Relaxed crystal structures

TiNF (P4/nmm), relaxed in r2SCAN+rVV10:
{"group": "P4/nmm", "origin": 2, "cell": {"a": 2.895, "c": 8.028}, "sites": [["Ti", "2c", 0.25, 0.25, 0.1595], ["N", "2c", 0.25, 0.25, 0.875], ["F", "2c", 0.25, 0.25, 0.3766]]}

TiNF (Pbcm), relaxed in r2SCAN+rVV10:
{"group": "Pbcm", "cell": {"a": 4.809, "b": 5.011, "c": 5.123}, "sites": [["Ti", "4d", 0.1765, 0.0112, 0.25], ["N", "4c", 0.966, 0.25, 0], ["F", "4d", 0.4519, 0.3519, 0.25]]}
